Relaxed structures from a DFT study of Sn on Hf's site at the I2 stacking fault on (0001) in Hf (P63/mmc)

They can include metastable forms and reference structures, such as a clean host or a free molecule. Learned potentials proposed many of the starting structures, and made any amorphous part.

A guest at one site (Hf119Sn), relaxed in r2SCAN:
120
Lattice="9.5955 -5.54 0 0 11.08 0 -1.5993 -0.9233 25.3368" pbc="T T T"
Hf 6.399 -3.694 2.469
Hf 1.597 -0.922 2.474
Hf 4.799 -0.92 2.476
Hf 7.993 -0.925 2.475
Hf 0 1.844 2.474
Hf 3.197 1.846 2.468
Hf 6.401 1.844 2.475
Hf 1.603 4.616 2.476
Hf 4.798 4.621 2.475
Hf 7.998 4.618 2.475
Hf 0.001 7.388 2.469
Hf 3.196 7.385 2.475
Hf 4.789 -2.766 4.987
Hf 7.995 -2.77 4.998
Hf 0 0 5.032
Hf 3.199 0 4.999
Hf 6.397 -0.001 5.003
Hf 1.6 2.77 4.999
Hf 4.806 2.775 4.987
Hf 7.996 2.768 4.998
Hf -0.001 5.53 4.987
Hf 3.198 5.54 5.003
Hf 6.395 5.54 4.998
Hf 1.599 8.309 4.998
Hf 6.358 -3.671 7.498
Hf 1.581 -0.913 7.521
Hf 4.784 -0.918 7.53
Hf 7.999 -0.938 7.53
Hf 0 1.826 7.521
Hf 3.238 1.87 7.497
Hf 6.409 1.857 7.53
Hf 1.597 4.602 7.53
Hf 4.813 4.622 7.53
Hf 8.014 4.627 7.52
Hf 0 7.342 7.498
Hf 3.187 7.396 7.53
Hf 4.796 -2.77 10.079
Hf 7.988 -2.775 10.065
Sn 0 0 10.109
Hf 3.195 0.007 10.067
Hf 6.396 0 10.07
Hf 1.603 2.764 10.067
Hf 4.797 2.77 10.079
Hf 8.004 2.768 10.065
Hf -0.001 5.539 10.079
Hf 3.198 5.54 10.07
Hf 6.4 5.547 10.065
Hf 1.591 8.305 10.065
Hf 6.421 -1.853 12.634
Hf 4.78 0.908 12.633
Hf 7.993 0.948 12.634
Hf 3.177 3.686 12.633
Hf 4.818 6.448 12.634
Hf 1.606 6.488 12.634
Hf 7.992 -4.613 12.651
Hf 3.245 -1.871 12.674
Hf 1.607 0.928 12.65
Hf 0.002 3.746 12.674
Hf 6.354 3.668 12.674
Hf 0.001 9.227 12.651
Hf 6.408 -3.701 15.167
Hf 1.596 -0.922 15.167
Hf 4.805 -0.926 15.189
Hf 7.995 -0.915 15.19
Hf 0 1.843 15.167
Hf 3.186 1.839 15.168
Hf 6.39 1.84 15.189
Hf 1.601 4.625 15.189
Hf 4.789 4.614 15.189
Hf 7.999 4.618 15.167
Hf -0.001 7.4 15.167
Hf 3.205 7.381 15.19
Hf 7.999 -4.617 17.716
Hf 3.198 -1.844 17.724
Hf 6.397 -1.848 17.717
Hf 1.599 0.923 17.716
Hf 4.799 0.925 17.717
Hf 7.998 0.924 17.717
Hf 0.002 3.691 17.724
Hf 3.2 3.693 17.717
Hf 6.4 3.695 17.724
Hf 1.598 6.464 17.717
Hf 4.8 6.465 17.717
Hf 0.001 9.236 17.716
Hf 6.396 -3.694 20.233
Hf 1.598 -0.923 20.238
Hf 4.797 -0.924 20.236
Hf 7.996 -0.925 20.234
Hf 0 1.846 20.238
Hf 3.197 1.846 20.233
Hf 6.396 1.846 20.235
Hf 1.598 4.616 20.236
Hf 4.797 4.616 20.235
Hf 7.995 4.616 20.237
Hf -0.001 7.386 20.233
Hf 3.197 7.387 20.234
Hf 7.996 -4.616 22.764
Hf 3.2 -1.847 22.766
Hf 6.398 -1.846 22.764
Hf 1.601 0.924 22.762
Hf 4.798 0.923 22.764
Hf 7.997 0.923 22.762
Hf 0 3.695 22.766
Hf 3.199 3.694 22.764
Hf 6.397 3.693 22.766
Hf 1.6 6.464 22.764
Hf 4.797 6.464 22.762
Hf 0 9.233 22.764
Hf 6.396 -3.694 25.284
Hf 1.599 -0.924 25.286
Hf 4.797 -0.924 25.285
Hf 7.995 -0.924 25.283
Hf -0.001 1.846 25.286
Hf 3.199 1.847 25.283
Hf 6.396 1.846 25.285
Hf 1.598 4.617 25.285
Hf 4.797 4.616 25.285
Hf 7.996 4.616 25.286
Hf -0.001 7.386 25.284
Hf 3.197 7.386 25.283

A guest at one site (Hf119Sn), relaxed in r2SCAN:
120
Lattice="9.5955 -5.54 0 0 11.08 0 -1.5993 -0.9233 25.3368" pbc="T T T"
Hf 6.399 -3.692 2.479
Hf 1.604 -0.918 2.476
Hf 4.795 -0.918 2.475
Hf 8.007 -0.928 2.473
Hf 0.007 1.848 2.476
Hf 3.199 1.847 2.511
Hf 6.393 1.848 2.476
Hf 1.603 4.611 2.475
Hf 4.797 4.613 2.476
Hf 7.988 4.612 2.473
Hf 0.002 7.388 2.479
Hf 3.2 7.398 2.473
Hf 8.013 -2.786 4.99
Hf 4.803 -2.748 4.989
Hf -0.041 -0.024 4.976
Hf 3.197 0.014 4.995
Hf 6.436 -0.023 4.976
Hf 1.611 2.762 4.995
Hf 4.785 2.762 4.995
Hf 7.978 2.754 4.989
Hf 0.022 5.533 4.989
Hf 6.374 5.532 4.989
Hf 3.198 5.585 4.976
Hf 1.594 8.333 4.99
Hf 6.398 -3.692 7.524
Hf 1.566 -0.903 7.523
Hf 4.833 -0.904 7.522
Hf 8.041 -0.948 7.531
Hf 0.001 1.807 7.523
Hf 6.397 1.808 7.522
Hf 1.634 4.637 7.522
Hf 4.764 4.636 7.522
Hf 7.954 4.592 7.531
Hf 0.001 7.387 7.524
Hf 3.199 7.437 7.531
Sn 3.198 1.846 7.563
Hf 8.01 -2.793 10.082
Hf 4.808 -2.746 10.082
Hf -0.052 -0.03 10.092
Hf 3.198 -0.006 10.081
Hf 6.446 -0.03 10.092
Hf 7.979 2.747 10.081
Hf 1.594 2.772 10.081
Hf 4.802 2.772 10.081
Hf 0.026 5.537 10.082
Hf 6.369 5.537 10.081
Hf 3.198 5.598 10.092
Hf 1.587 8.333 10.082
Hf 7.99 -4.618 12.649
Hf 6.402 -1.85 12.649
Hf 3.198 -1.833 12.619
Hf 1.6 0.924 12.616
Hf 4.796 0.925 12.616
Hf 8.002 0.922 12.649
Hf 0.012 3.686 12.619
Hf 3.199 3.691 12.616
Hf 6.386 3.687 12.618
Hf 1.599 6.469 12.649
Hf 4.799 6.469 12.649
Hf -0.004 9.229 12.649
Hf 6.396 -3.694 15.196
Hf 1.599 -0.923 15.18
Hf 4.795 -0.923 15.18
Hf 8 -0.927 15.189
Hf 0 1.846 15.18
Hf 3.197 1.846 15.168
Hf 6.394 1.847 15.18
Hf 1.599 4.614 15.18
Hf 4.796 4.614 15.18
Hf 7.99 4.613 15.188
Hf -0.001 7.386 15.196
Hf 3.197 7.391 15.189
Hf 7.999 -4.617 17.719
Hf 3.199 -1.846 17.715
Hf 6.398 -1.845 17.718
Hf 1.601 0.924 17.712
Hf 4.798 0.925 17.713
Hf 7.995 0.923 17.719
Hf 0.001 3.693 17.715
Hf 3.2 3.693 17.713
Hf 6.398 3.694 17.715
Hf 1.601 6.463 17.718
Hf 4.797 6.462 17.719
Hf 0.001 9.236 17.719
Hf 6.396 -3.694 20.238
Hf 1.599 -0.923 20.235
Hf 4.797 -0.923 20.234
Hf 7.996 -0.924 20.238
Hf 0 1.846 20.235
Hf 3.198 1.846 20.234
Hf 6.395 1.846 20.235
Hf 1.599 4.615 20.234
Hf 4.796 4.615 20.235
Hf 7.995 4.616 20.237
Hf -0.001 7.386 20.238
Hf 3.197 7.387 20.238
Hf 7.998 -4.615 22.765
Hf 3.199 -1.846 22.764
Hf 6.397 -1.846 22.764
Hf 1.6 0.924 22.763
Hf 4.799 0.925 22.764
Hf 7.997 0.925 22.765
Hf 0.001 3.693 22.764
Hf 3.2 3.693 22.764
Hf 6.399 3.694 22.764
Hf 1.6 6.463 22.764
Hf 4.799 6.463 22.765
Hf 0.002 9.234 22.765
Hf 6.397 -3.696 25.283
Hf 1.599 -0.92 25.284
Hf 4.796 -0.923 25.281
Hf 7.997 -0.923 25.283
Hf 0.003 1.845 25.284
Hf 3.196 1.845 25.285
Hf 6.397 1.844 25.283
Hf 1.599 4.615 25.281
Hf 4.796 4.617 25.283
Hf 7.997 4.617 25.282
Hf -0.002 7.388 25.283
Hf 3.2 7.387 25.283

A guest at one site (Hf119Sn), relaxed in r2SCAN:
120
Lattice="9.5955 -5.54 0 0 11.08 0 -1.5993 -0.9233 25.3368" pbc="T T T"
Hf 6.398 -3.692 2.475
Hf 1.581 -0.89 2.474
Hf 4.817 -0.89 2.474
Hf 8.025 -0.939 2.474
Hf 0.02 1.814 2.474
Sn 3.198 1.846 2.473
Hf 6.378 1.814 2.474
Hf 1.638 4.617 2.474
Hf 4.76 4.616 2.474
Hf 7.969 4.601 2.473
Hf 0.001 7.387 2.475
Hf 3.199 7.419 2.474
Hf 8.017 -2.786 4.994
Hf 4.799 -2.744 4.994
Hf -0.039 -0.022 5.013
Hf 3.197 0.013 5.003
Hf 6.432 -0.022 5.013
Hf 1.61 2.763 5.003
Hf 4.786 2.763 5.004
Hf 7.973 2.754 4.994
Hf 0.023 5.528 4.994
Hf 6.371 5.528 4.994
Hf 3.197 5.582 5.013
Hf 1.596 8.336 4.994
Hf 6.398 -3.693 7.521
Hf 1.603 -0.918 7.527
Hf 4.796 -0.919 7.528
Hf 8.006 -0.928 7.53
Hf 0.006 1.847 7.527
Hf 3.2 1.847 7.497
Hf 6.395 1.847 7.528
Hf 1.602 4.613 7.528
Hf 4.797 4.614 7.528
Hf 7.988 4.612 7.529
Hf 0.001 7.387 7.521
Hf 3.2 7.397 7.53
Hf 4.8 -2.774 10.073
Hf 7.991 -2.771 10.073
Hf -0.001 0 10.078
Hf 3.199 0.001 10.076
Hf 6.397 -0.001 10.078
Hf 1.6 2.77 10.076
Hf 4.796 2.769 10.076
Hf 8 2.769 10.073
Hf -0.002 5.544 10.073
Hf 3.198 5.541 10.078
Hf 6.398 5.544 10.073
Hf 1.596 8.306 10.073
Hf 7.997 -4.616 12.639
Hf 3.199 -1.846 12.638
Hf 6.398 -1.846 12.639
Hf 1.6 0.924 12.64
Hf 4.798 0.924 12.64
Hf 7.996 0.924 12.639
Hf 0.001 3.693 12.638
Hf 3.199 3.693 12.64
Hf 6.399 3.694 12.639
Hf 1.6 6.464 12.639
Hf 4.798 6.463 12.639
Hf 0.001 9.234 12.639
Hf 6.396 -3.694 15.183
Hf 1.599 -0.925 15.183
Hf 4.796 -0.925 15.182
Hf 7.995 -0.924 15.183
Hf -0.001 1.847 15.183
Hf 3.198 1.846 15.184
Hf 6.397 1.847 15.183
Hf 1.597 4.616 15.182
Hf 4.798 4.616 15.183
Hf 7.996 4.617 15.183
Hf -0.001 7.386 15.183
Hf 3.197 7.386 15.183
Hf 7.997 -4.616 17.719
Hf 3.199 -1.847 17.718
Hf 6.399 -1.846 17.718
Hf 1.6 0.924 17.717
Hf 4.8 0.924 17.719
Hf 7.998 0.924 17.718
Hf 0.001 3.694 17.718
Hf 3.2 3.695 17.719
Hf 6.398 3.694 17.718
Hf 1.601 6.464 17.718
Hf 4.799 6.464 17.718
Hf 0.001 9.233 17.719
Hf 6.395 -3.695 20.236
Hf 1.598 -0.923 20.234
Hf 4.797 -0.924 20.233
Hf 7.995 -0.922 20.236
Hf 0 1.846 20.234
Hf 3.196 1.845 20.234
Hf 6.398 1.845 20.236
Hf 1.598 4.616 20.233
Hf 4.797 4.618 20.236
Hf 7.995 4.616 20.234
Hf -0.002 7.385 20.236
Hf 3.199 7.385 20.236
Hf 8.002 -4.616 22.764
Hf 6.408 -1.852 22.765
Hf 3.197 -1.842 22.763
Hf 1.599 0.923 22.793
Hf 4.795 0.924 22.764
Hf 7.998 0.924 22.773
Hf 0.003 3.69 22.763
Hf 3.198 3.691 22.764
Hf 6.387 3.688 22.765
Hf 1.6 6.476 22.765
Hf 4.799 6.464 22.773
Hf 0.003 9.238 22.764
Hf 3.202 -3.665 25.284
Hf 6.42 -3.712 25.285
Hf 1.598 -0.911 25.274
Hf 4.832 -0.944 25.265
Hf 0.01 1.839 25.274
Hf 3.187 1.84 25.273
Hf 6.373 1.828 25.285
Hf -1.573 4.605 25.284
Hf 4.769 4.605 25.285
Hf 7.959 4.595 25.265
Hf 1.598 4.657 25.265
Hf -0.005 7.416 25.285

A guest at one site (Hf119Sn), relaxed in r2SCAN:
120
Lattice="9.5955 -5.54 0 0 11.08 0 -1.5993 -0.9233 25.3368" pbc="T T T"
Hf 6.362 -3.672 2.494
Hf 7.994 -0.951 2.474
Hf 1.59 -0.917 2.485
Hf 4.776 -0.906 2.474
Hf 0.001 1.835 2.485
Hf 3.236 1.868 2.494
Hf 6.424 1.859 2.474
Hf 1.603 4.589 2.474
Hf 4.822 4.634 2.474
Hf 8.008 4.623 2.486
Hf 0.001 7.346 2.494
Hf 3.174 7.398 2.474
Hf 4.786 -2.764 4.993
Hf 7.997 -2.774 4.993
Hf 0 0 4.964
Hf 3.194 0 4.992
Hf 6.395 -0.001 4.986
Hf 1.597 2.766 4.992
Hf 4.808 2.776 4.993
Hf 7.997 2.771 4.992
Hf -0.001 5.527 4.993
Hf 3.197 5.539 4.986
Hf 6.398 5.54 4.992
Hf 1.596 8.312 4.993
Hf 6.398 -3.693 7.532
Hf 1.6 -0.923 7.53
Hf 4.801 -0.921 7.53
Hf 7.995 -0.922 7.53
Hf 0.001 1.847 7.53
Hf 3.199 1.847 7.531
Hf 6.398 1.844 7.53
Hf 1.602 4.618 7.53
Hf 4.796 4.619 7.53
Hf 7.997 4.617 7.53
Hf 0.001 7.387 7.532
Hf 3.199 7.385 7.53
Hf 4.799 -2.771 10.073
Hf 7.996 -2.771 10.071
Hf -0.001 0 10.072
Hf 3.198 -0.001 10.071
Hf 6.397 -0.001 10.074
Hf 1.599 2.77 10.071
Hf 4.793 2.767 10.073
Hf 7.995 2.769 10.071
Hf -0.001 5.541 10.073
Hf 3.198 5.54 10.074
Hf 6.396 5.539 10.071
Hf 1.599 8.311 10.071
Hf 7.997 -4.617 12.638
Hf 3.2 -1.847 12.639
Hf 6.397 -1.846 12.639
Hf 1.599 0.923 12.637
Hf 4.798 0.924 12.639
Hf 7.997 0.923 12.638
Hf 0 3.695 12.639
Hf 3.199 3.693 12.639
Hf 6.398 3.694 12.64
Hf 1.6 6.463 12.639
Hf 4.798 6.464 12.638
Hf 0 9.234 12.638
Hf 6.396 -3.694 15.183
Hf 1.598 -0.924 15.184
Hf 4.797 -0.924 15.184
Hf 7.995 -0.924 15.183
Hf -0.001 1.846 15.184
Hf 3.197 1.846 15.183
Hf 6.395 1.845 15.184
Hf 1.598 4.616 15.184
Hf 4.795 4.615 15.184
Hf 7.995 4.616 15.181
Hf -0.001 7.386 15.183
Hf 3.197 7.386 15.183
Hf 7.997 -4.618 17.717
Hf 3.201 -1.845 17.718
Hf 6.396 -1.846 17.718
Hf 1.6 0.924 17.715
Hf 4.799 0.922 17.718
Hf 7.997 0.924 17.715
Hf 0.003 3.694 17.718
Hf 3.198 3.695 17.718
Hf 6.399 3.695 17.717
Hf 1.6 6.462 17.718
Hf 4.799 6.464 17.715
Hf -0.001 9.235 17.717
Hf 6.399 -3.698 20.236
Hf 1.594 -0.924 20.237
Hf 4.797 -0.924 20.245
Hf 7.995 -0.935 20.237
Hf -0.003 1.842 20.237
Hf 6.398 1.85 20.237
Hf 3.208 1.852 20.237
Hf 1.598 4.616 20.245
Hf 4.801 4.616 20.237
Hf -0.003 7.39 20.236
Hf 3.188 7.392 20.237
Hf 7.996 4.616 20.265
Hf 1.637 0.945 22.745
Hf 7.997 0.883 22.746
Hf 4.763 6.484 22.746
Hf 7.998 -4.63 22.754
Hf 6.395 -1.875 22.765
Hf 3.176 -1.829 22.765
Hf 4.827 0.936 22.765
Hf 0.004 3.665 22.765
Hf 3.224 3.712 22.765
Hf 6.41 3.701 22.754
Hf 1.573 6.475 22.765
Hf -0.011 9.241 22.754
Hf 6.378 -3.727 25.284
Hf 7.996 -0.955 25.283
Hf 1.578 -0.89 25.284
Hf 4.797 -0.924 25.283
Hf 0.018 1.812 25.284
Hf 6.436 1.848 25.284
Hf 3.225 1.862 25.283
Hf 1.599 4.617 25.283
Hf 4.819 4.65 25.284
Sn 7.997 4.617 25.289
Hf -0.039 7.387 25.284
Hf 3.171 7.402 25.283
